Relaxed structures: Al0.625Ga0.375N/GaN on Al0.625Ga0.375N(10−10)

Each layer is strained to the substrate's lattice, and an alloy is one quasirandom cell.

Bulk GaN, strained in its (10-10) plane (GaN), relaxed in r2SCAN+rVV10:
{"group": "P2_1", "cell": {"a": 3.132, "b": 5.049, "c": 3.203, "beta": 119.27}, "sites": [["Ga", "2a", 0.3346, 0.7532, 0.6689], ["N", "2a", 0.3361, 0.3718, 0.6724]]}

A superlattice of the two layers (20 Al, 44 Ga and 64 N atoms), relaxed in r2SCAN:
128
Lattice="10.098 0 0 0 6.264 0 0 0 22.0208" pbc="T T T"
N 0.672 1.566 0.947
Al 3.769 1.566 0.898
N 5.665 1.566 0.935
Ga 8.822 1.566 0.914
N 0.672 4.698 0.947
Al 3.769 4.698 0.898
N 5.665 4.698 0.935
Ga 8.822 4.698 0.914
Al 1.256 0 1.82
N 3.145 0 1.752
Al 6.281 0 1.796
N 8.17 0 1.85
Al 1.256 3.132 1.82
N 3.145 3.132 1.752
Al 6.281 3.132 1.796
N 8.17 3.132 1.85
N 0.643 0 3.614
Ga 3.75 0 3.607
N 5.691 0 3.574
Al 8.839 0 3.608
N 0.643 3.132 3.614
Ga 3.75 3.132 3.607
N 5.691 3.132 3.574
Al 8.839 3.132 3.608
Al 1.227 1.566 4.519
Ga 6.308 1.566 4.518
N 8.264 1.566 4.482
Al 1.227 4.698 4.519
Ga 6.308 4.698 4.518
N 8.264 4.698 4.482
N 3.116 1.566 4.551
N 3.116 4.698 4.551
N 0.685 1.566 6.332
Al 3.754 1.566 6.321
Ga 8.832 1.566 6.338
N 0.685 4.698 6.332
Al 3.754 4.698 6.321
Ga 8.832 4.698 6.338
N 5.659 1.566 6.358
N 5.659 4.698 6.358
Al 1.255 0 7.226
N 3.145 0 7.181
Al 6.276 0 7.22
Al 1.255 3.132 7.226
N 3.145 3.132 7.181
Al 6.276 3.132 7.22
N 8.169 0 7.269
N 8.169 3.132 7.269
N 0.637 0 9.02
Ga 3.755 0 9.028
N 5.695 0 8.999
Al 8.837 0 9.03
N 0.637 3.132 9.02
Ga 3.755 3.132 9.028
N 5.695 3.132 8.999
Al 8.837 3.132 9.03
Al 1.218 1.566 9.923
Ga 6.322 1.566 9.939
N 8.271 1.566 9.909
Al 1.218 4.698 9.923
Ga 6.322 4.698 9.939
N 8.271 4.698 9.909
N 3.1 1.566 9.954
N 3.1 4.698 9.954
N 0.666 1.566 11.723
N 0.666 4.698 11.723
Ga 3.766 1.566 11.775
N 5.701 1.566 11.767
Ga 8.836 1.566 11.771
Ga 3.766 4.698 11.775
N 5.701 4.698 11.767
Ga 8.836 4.698 11.771
Ga 1.252 0 12.697
N 3.179 0 12.735
Ga 6.299 0 12.721
N 8.228 0 12.72
Ga 1.252 3.132 12.697
N 3.179 3.132 12.735
Ga 6.299 3.132 12.721
N 8.228 3.132 12.72
N 0.654 0 14.544
N 0.654 3.132 14.544
Ga 3.777 0 14.572
N 5.704 0 14.561
Ga 8.826 0 14.563
Ga 3.777 3.132 14.572
N 5.704 3.132 14.561
Ga 8.826 3.132 14.563
Ga 1.253 1.566 15.502
N 3.179 1.566 15.525
Ga 6.302 1.566 15.513
N 8.228 1.566 15.517
Ga 1.253 4.698 15.502
N 3.179 4.698 15.525
Ga 6.302 4.698 15.513
N 8.228 4.698 15.517
N 0.655 1.566 17.347
N 0.655 4.698 17.347
Ga 3.776 1.566 17.366
N 5.703 1.566 17.353
Ga 8.827 1.566 17.358
Ga 3.776 4.698 17.366
N 5.704 4.698 17.353
Ga 8.827 4.698 17.358
Ga 1.253 0 18.305
N 3.178 0 18.319
Ga 6.303 0 18.305
N 8.23 0 18.311
Ga 1.253 3.132 18.305
N 3.178 3.132 18.319
Ga 6.303 3.132 18.305
N 8.23 3.132 18.311
N 5.702 0 20.145
N 5.702 3.132 20.145
N 0.659 0 20.152
Ga 3.774 0 20.162
Ga 8.828 0 20.151
N 0.659 3.132 20.152
Ga 3.774 3.132 20.162
Ga 8.828 3.132 20.151
Ga 1.264 1.566 21.11
N 3.197 1.566 21.131
Ga 6.29 1.566 21.102
N 8.223 1.566 21.099
Ga 1.264 4.698 21.11
N 3.197 4.698 21.131
Ga 6.29 4.698 21.102
N 8.223 4.698 21.099
